Relaxed crystal structures

ZnWN2 (P63mc), relaxed in r2SCAN:
{"group": "P6_3mc", "cell": {"a": 2.926, "c": 11.328}, "sites": [["W", "2a", 0, 0, 0.25], ["N", "2b", "1/3", "2/3", 0.1322], ["N", "2b", "1/3", "2/3", 0.3572], ["Zn", "2b", "1/3", "2/3", 0.5235]]}

ZnMoN2 (P63mc), relaxed in r2SCAN:
{"group": "P6_3mc", "cell": {"a": 2.927, "c": 11.269}, "sites": [["Mo", "2a", 0, 0, 0.25], ["N", "2b", "1/3", "2/3", 0.1324], ["N", "2b", "1/3", "2/3", 0.3574], ["Zn", "2b", "1/3", "2/3", 0.5246]]}

ZnMoN2 (P63mc), relaxed in r2SCANh:
{"group": "P6_3mc", "cell": {"a": 2.918, "c": 11.242}, "sites": [["Mo", "2a", 0, 0, 0.25], ["N", "2b", "1/3", "2/3", 0.1327], ["N", "2b", "1/3", "2/3", 0.3573], ["Zn", "2b", "1/3", "2/3", 0.5248]]}

ZnWN2 (P63/mmc), relaxed in r2SCAN:
{"group": "P6_3/mmc", "cell": {"a": 2.941, "c": 12.22}, "sites": [["Zn", "2a", 0, 0, 0], ["W", "2c", "1/3", "2/3", 0.25], ["N", "4e", 0, 0, 0.1505]]}
